Relaxed structures from a DFT study of these cases:
- tetrakis(dimethylamido)hafnium adsorbed on a full inhibitor layer of bis(dimethylamino)dimethylsilane (bound by SiMe2(NMe2)2 → SiC6H17N2* + ½ H2; 0.7 per nm²) on bare Co(0001)
- the reaction Hf(NMe2)4 → Hf(NMe2)3* + NMe2* (Hf(NMe2)4 = tetrakis(dimethylamido)hafnium) at a full inhibitor layer of bis(dimethylamino)dimethylsilane (bound by SiMe2(NMe2)2 → SiC6H17N2* + ½ H2; 0.7 per nm²) on bare Co(0001)
- the reaction Hf(NMe2)4 → C8H23HfN4* + H* (by C-H scission; Hf(NMe2)4 = tetrakis(dimethylamido)hafnium) at a full inhibitor layer of bis(dimethylamino)dimethylsilane (bound by SiMe2(NMe2)2 → SiC6H17N2* + ½ H2; 0.7 per nm²) on bare Co(0001)
- the reaction [C6H17N2Si]* + Hf(NMe2)4 → NMe2* + [C6H17N2Si]Hf(NMe2)3* (Hf(NMe2)4 = tetrakis(dimethylamido)hafnium) at a full inhibitor layer of bis(dimethylamino)dimethylsilane (bound by SiMe2(NMe2)2 → SiC6H17N2* + ½ H2; 0.7 per nm²) on bare Co(0001)

They can include metastable forms and reference structures, such as a clean host or a free molecule. Learned potentials proposed many of the starting structures, and made any amorphous part.

A slab (C6Co112H17N2Si, net moment 200.1 μB), relaxed in r2SCAN+rVV10 with the first 56 atoms held:
138
Lattice="13.0347 0 0 -6.5174 11.2884 0 0 0 25" pbc="T T F"
Co 3.724 0.537 6
Co 10.242 0.537 6
Co -0.466 1.344 6
Co 6.052 1.344 6
Co 1.862 2.15 6
Co 8.38 2.15 6
Co 4.19 2.957 6
Co 10.707 2.957 6
Co 0 3.763 6
Co 6.517 3.763 6
Co 2.328 4.569 6
Co 8.845 4.569 6
Co -1.862 5.375 6
Co 4.655 5.375 6
Co 0.465 6.182 6
Co 6.983 6.182 6
Co -3.724 6.988 6
Co 2.793 6.988 6
Co -1.397 7.794 6
Co 5.121 7.794 6
Co 0.931 8.601 6
Co 7.448 8.601 6
Co -3.259 9.407 6
Co 3.259 9.407 6
Co -0.931 10.213 6
Co 5.586 10.213 6
Co -5.121 11.02 6
Co 1.397 11.02 6
Co 5.121 0.269 8.001
Co 11.638 0.269 8.001
Co 0.931 1.075 8.001
Co 7.448 1.075 8.001
Co 3.259 1.881 8.001
Co 9.776 1.881 8.001
Co -0.931 2.688 8.001
Co 5.586 2.688 8.001
Co 1.397 3.494 8.001
Co 7.914 3.494 8.001
Co 3.724 4.3 8.001
Co 10.242 4.3 8.001
Co -0.465 5.107 8.001
Co 6.052 5.107 8.001
Co 1.862 5.913 8.001
Co 8.38 5.913 8.001
Co -2.328 6.719 8.001
Co 4.19 6.719 8.001
Co 0 7.526 8.001
Co 6.517 7.526 8.001
Co -4.19 8.332 8.001
Co 2.328 8.332 8.001
Co -1.862 9.138 8.001
Co 4.655 9.138 8.001
Co 0.466 9.945 8.001
Co 6.983 9.945 8.001
Co -3.724 10.751 8.001
Co 2.793 10.751 8.001
Co 10.248 0.542 10.05
Co 4.205 2.961 10.049
Co 4.666 5.386 10.05
Co 2.803 6.991 10.05
Co -5.113 11.031 10.05
Co 3.729 0.542 10.05
Co 6.059 1.349 10.06
Co -0.469 1.362 10.066
Co 1.862 2.18 10.093
Co 8.383 2.161 10.052
Co 10.724 2.969 10.082
Co 0.031 3.766 10.126
Co 6.528 3.773 10.06
Co 2.32 4.558 10.089
Co 8.865 4.572 10.076
Co -1.86 5.377 10.078
Co 0.465 6.184 10.056
Co 6.992 6.19 10.059
Co -3.722 6.997 10.054
Co -1.388 7.804 10.055
Co 5.132 7.803 10.064
Co 0.942 8.608 10.06
Co 7.454 8.612 10.063
Co -3.252 9.412 10.064
Co 3.268 9.409 10.058
Co -0.922 10.219 10.06
Co 5.594 10.224 10.061
Co 1.402 11.026 10.06
Co 5.133 0.266 11.981
Co 11.639 0.279 11.98
Co 0.917 1.065 11.961
Co 7.448 1.076 11.985
Co 3.29 1.87 11.966
Co 9.753 1.855 11.955
Co 5.603 2.691 11.982
Co 7.922 3.5 11.987
Co 3.755 4.313 11.954
Co -0.478 5.143 12.016
Co 6.071 5.114 11.985
Co 1.868 5.926 11.961
Co 8.388 5.913 11.983
Co 4.201 6.723 11.979
Co -2.344 6.768 11.965
Co 0.007 7.537 11.978
Co 6.525 7.533 11.991
Co -4.193 8.341 11.988
Co 2.334 8.333 11.984
Co 4.661 9.136 11.985
Co -1.856 9.15 11.99
Co 0.471 9.948 11.99
Co 6.986 9.951 11.986
Co 2.791 10.741 11.972
Co -3.72 10.751 11.978
Co -0.933 2.732 12.068
Co 10.255 4.288 12.059
Co 1.45 3.471 12.204
C -1.262 4.027 13.706
H -0.841 5.077 13.844
H -2.291 4.142 14.115
H 10.634 1.604 14.325
H 3.365 2.365 14.322
H 11.445 0.03 14.436
N 1.523 3.4 14.41
H 3.162 4.737 14.438
H 1.946 1.325 14.588
H 1.584 5.525 14.561
C 2.396 2.286 14.838
C 2.163 4.653 14.877
C 11.226 0.966 14.984
Si -0.19 3.248 15.016
N -0.605 1.636 15.418
H 10.595 0.697 15.842
H 2.601 2.328 15.916
H 2.264 4.668 15.969
H -6.064 11.256 16.17
H -0.104 5.333 16.431
C 0.039 0.925 16.51
C -0.306 4.271 16.584
H 0.852 1.508 16.942
H -1.328 4.179 16.963
H 12.353 0.714 17.311
H 0.362 3.916 17.372

A slab (C14Co112H41HfN6Si, net moment 200.2 μB), relaxed in r2SCAN+rVV10 with the first 56 atoms held:
175
Lattice="13.0347 0 0 -6.5174 11.2884 0 0 0 27.5" pbc="T T F"
Co 3.724 0.537 6
Co 10.242 0.537 6
Co -0.466 1.344 6
Co 6.052 1.344 6
Co 1.862 2.15 6
Co 8.38 2.15 6
Co 4.19 2.957 6
Co 10.707 2.957 6
Co 0 3.763 6
Co 6.517 3.763 6
Co 2.328 4.569 6
Co 8.845 4.569 6
Co -1.862 5.375 6
Co 4.655 5.375 6
Co 0.465 6.182 6
Co 6.983 6.182 6
Co -3.724 6.988 6
Co 2.793 6.988 6
Co -1.397 7.794 6
Co 5.121 7.794 6
Co 0.931 8.601 6
Co 7.448 8.601 6
Co -3.259 9.407 6
Co 3.259 9.407 6
Co -0.931 10.213 6
Co 5.586 10.213 6
Co -5.121 11.02 6
Co 1.397 11.02 6
Co 5.121 0.269 8.001
Co 11.638 0.269 8.001
Co 0.931 1.075 8.001
Co 7.448 1.075 8.001
Co 3.259 1.881 8.001
Co 9.776 1.881 8.001
Co -0.931 2.688 8.001
Co 5.586 2.688 8.001
Co 1.397 3.494 8.001
Co 7.914 3.494 8.001
Co 3.724 4.3 8.001
Co 10.242 4.3 8.001
Co -0.465 5.107 8.001
Co 6.052 5.107 8.001
Co 1.862 5.913 8.001
Co 8.38 5.913 8.001
Co -2.328 6.719 8.001
Co 4.19 6.719 8.001
Co 0 7.526 8.001
Co 6.517 7.526 8.001
Co -4.19 8.332 8.001
Co 2.328 8.332 8.001
Co -1.862 9.138 8.001
Co 4.655 9.138 8.001
Co 0.466 9.945 8.001
Co 6.983 9.945 8.001
Co -3.724 10.751 8.001
Co 2.793 10.751 8.001
Co 8.848 4.587 10.025
Co 6.98 6.187 10.046
Co -3.708 7.001 10.047
Co 5.124 7.797 10.05
Co 7.458 8.598 10.043
Co 3.262 9.413 10.049
Co -5.105 11.017 10.03
Co 1.403 11.029 10.048
Co 3.734 0.557 10.054
Co 10.267 0.565 10.132
Co -0.475 1.333 10.075
Co 6.057 1.371 10.069
Co 8.415 2.147 10.074
Co 1.872 2.171 10.063
Co 10.703 2.949 10.084
Co 4.204 2.976 10.109
Co 0.01 3.762 10.07
Co 6.509 3.761 10.055
Co 2.336 4.559 10.114
Co -1.837 5.382 10.052
Co 4.648 5.372 10.08
Co 0.479 6.174 10.083
Co 2.794 6.994 10.058
Co -1.379 7.805 10.057
Co 0.938 8.605 10.06
Co -3.243 9.411 10.056
Co -0.922 10.225 10.054
Co 5.583 10.239 10.075
Co 0.972 1.041 11.915
Co 7.906 3.516 11.919
Co 10.223 4.351 11.922
Co 8.387 5.95 11.946
Co 7.01 9.916 11.94
Co 5.133 0.255 11.965
Co 7.446 1.077 11.964
Co 3.248 1.887 12.006
Co -0.923 2.686 11.989
Co -0.473 5.108 12.043
Co 6.081 5.147 11.968
Co 1.875 5.91 12.02
Co -2.311 6.743 11.976
Co 4.19 6.729 11.992
Co 0.007 7.515 11.985
Co 6.515 7.544 11.974
Co -4.171 8.335 11.984
Co 2.317 8.349 11.982
Co -1.851 9.142 11.989
Co 4.656 9.127 11.956
Co 0.472 9.948 11.98
Co -3.696 10.751 11.96
Co 2.795 10.755 11.965
Co 5.597 2.712 12.079
Co 1.348 3.464 12.074
Co 3.726 4.292 12.147
Co 11.684 0.252 12.158
Co 9.76 1.936 12.182
H 3.252 5.739 13.033
H 5.384 2.453 13.929
C 4.434 3.075 13.887
C -0.303 3.22 13.854
H 5.906 5.448 13.996
H 3.632 2.359 14.142
H 0.711 2.996 14.237
H 10.357 4.437 14.218
N 11.954 0.285 14.321
H 8.635 4.076 14.344
H -0.55 4.214 14.262
H 1.005 0.762 14.396
N 9.864 2.356 14.357
H 1.744 7.694 14.405
H -5.89 10.323 14.39
H 3.603 10.509 14.505
Si 11.585 2 14.702
C 9.625 3.776 14.698
H 5.054 9.555 14.735
C 0.303 0.01 14.772
H 8.834 0.544 14.793
H 7.862 1.996 14.865
N 4.508 4.101 14.873
H 6.609 4.096 14.922
C 5.764 4.795 14.898
C 4.597 10.528 14.945
C 8.846 1.583 15.102
H -0.284 6.432 15.099
H 3.279 7.342 15.203
C 2.195 7.405 15.372
H 9.67 3.94 15.784
H 5.824 5.466 15.757
N 1.665 6.149 15.86
H -6.159 11.277 15.867
C 0.232 6.209 16.047
H 4.526 10.655 16.034
H 3.103 1.419 16.112
H 2.009 8.228 16.081
H 9.006 1.652 16.187
Hf 3.017 4.68 16.238
H -0.146 5.254 16.425
C -1.216 2.167 16.56
H -0.144 2.171 16.768
H -0.049 6.997 16.762
H -1.608 3.118 16.928
H 11.355 1.368 17.143
C 2.662 1.651 17.085
H 1.816 0.967 17.238
N 2.245 3.034 17.15
N 4.132 5.525 17.699
H 3.366 7.47 17.835
H 3.408 1.411 17.859
H 5.094 3.657 17.863
H 6.128 5.043 18.229
H 5.092 7.332 18.217
C 5.104 4.65 18.327
C 4.115 6.834 18.307
C 1.655 3.358 18.44
H 1.4 4.423 18.496
H 0.727 2.797 18.618
H 2.343 3.14 19.27
H 4.903 4.518 19.4
H 3.882 6.777 19.382

A slab (C14Co112H41HfN6Si, net moment 200.1 μB), relaxed in r2SCAN+rVV10 with the first 56 atoms held:
175
Lattice="13.0347 0 0 -6.5174 11.2884 0 0 0 27.5" pbc="T T F"
Co 3.724 0.537 6
Co 10.242 0.537 6
Co -0.466 1.344 6
Co 6.052 1.344 6
Co 1.862 2.15 6
Co 8.38 2.15 6
Co 4.19 2.957 6
Co 10.707 2.957 6
Co 0 3.763 6
Co 6.517 3.763 6
Co 2.328 4.569 6
Co 8.845 4.569 6
Co -1.862 5.375 6
Co 4.655 5.375 6
Co 0.465 6.182 6
Co 6.983 6.182 6
Co -3.724 6.988 6
Co 2.793 6.988 6
Co -1.397 7.794 6
Co 5.121 7.794 6
Co 0.931 8.601 6
Co 7.448 8.601 6
Co -3.259 9.407 6
Co 3.259 9.407 6
Co -0.931 10.213 6
Co 5.586 10.213 6
Co -5.121 11.02 6
Co 1.397 11.02 6
Co 5.121 0.269 8.001
Co 11.638 0.269 8.001
Co 0.931 1.075 8.001
Co 7.448 1.075 8.001
Co 3.259 1.881 8.001
Co 9.776 1.881 8.001
Co -0.931 2.688 8.001
Co 5.586 2.688 8.001
Co 1.397 3.494 8.001
Co 7.914 3.494 8.001
Co 3.724 4.3 8.001
Co 10.242 4.3 8.001
Co -0.465 5.107 8.001
Co 6.052 5.107 8.001
Co 1.862 5.913 8.001
Co 8.38 5.913 8.001
Co -2.328 6.719 8.001
Co 4.19 6.719 8.001
Co 0 7.526 8.001
Co 6.517 7.526 8.001
Co -4.19 8.332 8.001
Co 2.328 8.332 8.001
Co -1.862 9.138 8.001
Co 4.655 9.138 8.001
Co 0.466 9.945 8.001
Co 6.983 9.945 8.001
Co -3.724 10.751 8.001
Co 2.793 10.751 8.001
Co 3.73 0.553 10.048
Co 6.051 1.357 10.035
Co 6.518 3.775 10.026
Co 8.858 4.583 10.034
Co 6.979 6.19 10.048
Co -3.719 6.998 10.048
Co 7.45 8.599 10.047
Co -3.248 9.407 10.05
Co -0.923 10.22 10.049
Co -5.115 11.014 10.026
Co 1.404 11.023 10.036
Co 10.263 0.562 10.129
Co -0.485 1.339 10.091
Co 1.868 2.155 10.052
Co 8.409 2.154 10.073
Co 10.711 2.94 10.102
Co 4.179 2.99 10.109
Co 0.011 3.752 10.081
Co 2.347 4.577 10.096
Co -1.84 5.383 10.055
Co 4.628 5.374 10.098
Co 0.466 6.176 10.053
Co 2.804 7.004 10.067
Co -1.385 7.805 10.052
Co 5.128 7.8 10.059
Co 0.947 8.599 10.073
Co 3.262 9.408 10.063
Co 5.57 10.24 10.09
Co 0.941 1.048 11.912
Co 7.432 1.06 11.939
Co 5.633 2.685 11.949
Co 7.899 3.529 11.93
Co 10.236 4.341 11.941
Co 6.998 9.925 11.942
Co -3.71 10.734 11.948
Co 5.121 0.262 11.965
Co 3.285 1.862 12.013
Co 1.441 3.483 12.001
Co -0.463 5.082 12.028
Co 6.048 5.133 11.957
Co 1.839 5.937 11.966
Co 8.379 5.932 11.958
Co -2.339 6.746 11.958
Co -0.013 7.519 11.977
Co 6.521 7.531 11.985
Co -4.185 8.337 11.985
Co 2.33 8.316 12.048
Co -1.858 9.149 11.978
Co 4.663 9.144 12.006
Co 0.469 9.938 11.964
Co 2.786 10.75 11.951
Co 9.719 1.909 12.149
Co -0.918 2.742 12.06
Co 4.186 6.725 12.051
Co 11.672 0.279 12.186
Co 3.744 4.357 12.295
H 3.799 8.039 13.048
C 2.909 3.034 13.725
H 3.22 1.978 13.952
C -0.911 3.43 14.002
H 1.886 3.188 14.1
H 0.875 1.37 14.211
H 5.439 2.626 14.243
N 3.814 3.998 14.238
H -0.416 7.622 14.181
N 9.524 2.067 14.338
H 7.924 3.441 14.343
H -1.48 4.336 14.257
H 8.926 0.033 14.43
N 11.998 0.458 14.386
H 6.164 6.508 14.421
H -5.619 10.898 14.425
H 0.061 3.572 14.491
H 9.505 4.204 14.507
H 7.624 1.196 14.56
H 1.26 9.424 14.642
C 0.4 0.533 14.733
Si 11.247 2.029 14.816
C 8.915 3.336 14.802
C 5.032 3.467 14.837
H -0.054 5.993 14.808
H 5.551 9.685 14.78
H 3.937 10.357 14.778
C 8.658 0.994 14.861
H 5.794 4.244 14.884
Hf 3.084 5.989 14.862
C 0.118 7.057 14.979
N 1.522 7.359 15.011
C 4.958 10.553 15.078
C 1.715 8.742 15.383
C 6.036 6.857 15.452
H 6.49 7.858 15.507
H 2.777 8.974 15.459
H 0.553 0.667 15.813
N 4.641 6.876 15.831
H 4.837 3.097 15.851
H 8.791 3.336 15.893
H -0.382 7.346 15.919
H 8.695 0.934 15.958
H 2.778 2.908 16.104
H 6.629 6.199 16.11
H 5.012 10.659 16.171
N 2.164 4.917 16.411
H 1.241 8.963 16.356
C 11.281 2.162 16.692
C 2.303 3.541 16.847
H 10.972 3.164 16.999
H -0.744 2.016 17.081
H 1.315 3.103 17.065
H 10.629 1.443 17.194
C 4.48 7.357 17.189
H 1.306 6.659 17.255
H 4.896 8.37 17.299
C 1.419 5.597 17.462
H 3.427 7.4 17.472
H 0.412 5.165 17.579
H 2.885 3.463 17.779
H 4.997 6.712 17.915
H 1.921 5.491 18.436

A slab (C6Co112H17N2Si, net moment 200.2 μB), relaxed in r2SCAN+rVV10 with the first 56 atoms held:
138
Lattice="13.0347 0 0 -6.5174 11.2884 0 0 0 25" pbc="T T F"
Co 3.724 0.537 6
Co 10.242 0.537 6
Co -0.466 1.344 6
Co 6.052 1.344 6
Co 1.862 2.15 6
Co 8.38 2.15 6
Co 4.19 2.957 6
Co 10.707 2.957 6
Co 0 3.763 6
Co 6.517 3.763 6
Co 2.328 4.569 6
Co 8.845 4.569 6
Co -1.862 5.375 6
Co 4.655 5.375 6
Co 0.465 6.182 6
Co 6.983 6.182 6
Co -3.724 6.988 6
Co 2.793 6.988 6
Co -1.397 7.794 6
Co 5.121 7.794 6
Co 0.931 8.601 6
Co 7.448 8.601 6
Co -3.259 9.407 6
Co 3.259 9.407 6
Co -0.931 10.213 6
Co 5.586 10.213 6
Co -5.121 11.02 6
Co 1.397 11.02 6
Co 5.121 0.269 8.001
Co 11.638 0.269 8.001
Co 0.931 1.075 8.001
Co 7.448 1.075 8.001
Co 3.259 1.881 8.001
Co 9.776 1.881 8.001
Co -0.931 2.688 8.001
Co 5.586 2.688 8.001
Co 1.397 3.494 8.001
Co 7.914 3.494 8.001
Co 3.724 4.3 8.001
Co 10.242 4.3 8.001
Co -0.465 5.107 8.001
Co 6.052 5.107 8.001
Co 1.862 5.913 8.001
Co 8.38 5.913 8.001
Co -2.328 6.719 8.001
Co 4.19 6.719 8.001
Co 0 7.526 8.001
Co 6.517 7.526 8.001
Co -4.19 8.332 8.001
Co 2.328 8.332 8.001
Co -1.862 9.138 8.001
Co 4.655 9.138 8.001
Co 0.466 9.945 8.001
Co 6.983 9.945 8.001
Co -3.724 10.751 8.001
Co 2.793 10.751 8.001
Co 6.516 3.772 10.045
Co 8.844 4.586 10.03
Co 7.457 8.599 10.046
Co -5.1 11.02 10.03
Co 3.74 0.548 10.052
Co 10.27 0.568 10.14
Co -0.47 1.334 10.082
Co 6.064 1.357 10.056
Co 1.869 2.173 10.059
Co 8.412 2.152 10.083
Co 10.7 2.949 10.084
Co 4.198 2.968 10.061
Co 0.006 3.768 10.073
Co 2.321 4.571 10.086
Co -1.838 5.382 10.058
Co 4.652 5.384 10.061
Co 0.469 6.178 10.086
Co 6.979 6.191 10.058
Co -3.712 6.996 10.051
Co 2.797 6.993 10.061
Co -1.381 7.806 10.058
Co 5.127 7.804 10.058
Co 0.94 8.606 10.063
Co -3.242 9.408 10.056
Co 3.267 9.417 10.054
Co -0.917 10.224 10.063
Co 5.584 10.243 10.084
Co 1.41 11.03 10.051
Co 0.989 1.049 11.921
Co 7.883 3.521 11.94
Co 10.21 4.353 11.922
Co 7.014 9.917 11.941
Co 5.136 0.275 11.989
Co 7.451 1.081 11.974
Co 3.284 1.889 11.976
Co -0.923 2.694 11.979
Co 5.591 2.696 11.987
Co 3.711 4.304 11.994
Co 6.041 5.12 11.984
Co 1.873 5.927 11.997
Co 8.369 5.941 11.961
Co -2.317 6.742 11.974
Co 4.192 6.719 11.989
Co 0.009 7.52 11.992
Co 6.515 7.534 11.99
Co -4.173 8.333 11.984
Co 2.33 8.34 11.985
Co -1.841 9.144 11.989
Co 4.657 9.137 11.974
Co 0.48 9.951 11.984
Co -3.689 10.746 11.96
Co 2.805 10.761 11.973
Co 1.39 3.473 12.074
Co -0.48 5.098 12.07
Co 11.702 0.264 12.188
Co 9.765 1.944 12.191
C -0.326 3.366 13.808
H 0.7 3.207 14.195
H -0.626 4.355 14.203
N 12.08 0.412 14.342
H 1.104 1.015 14.275
N 9.869 2.353 14.344
H 10.201 4.472 14.254
H 8.508 3.975 14.392
H -5.689 10.559 14.392
C 0.467 0.247 14.732
H 8.94 0.469 14.696
Si 11.614 2.111 14.696
C 9.525 3.745 14.723
H 3.816 10.526 14.663
H 7.888 1.861 14.83
H 5.336 9.677 14.842
C 4.827 10.623 15.045
C 8.893 1.492 15.053
H 0.587 0.298 15.822
H 9.571 3.88 15.812
H 9.045 1.519 16.14
H 4.808 10.786 16.13
C -1.2 2.361 16.545
H -0.154 2.224 16.826
H -1.465 3.382 16.827
H 11.235 1.682 17.156
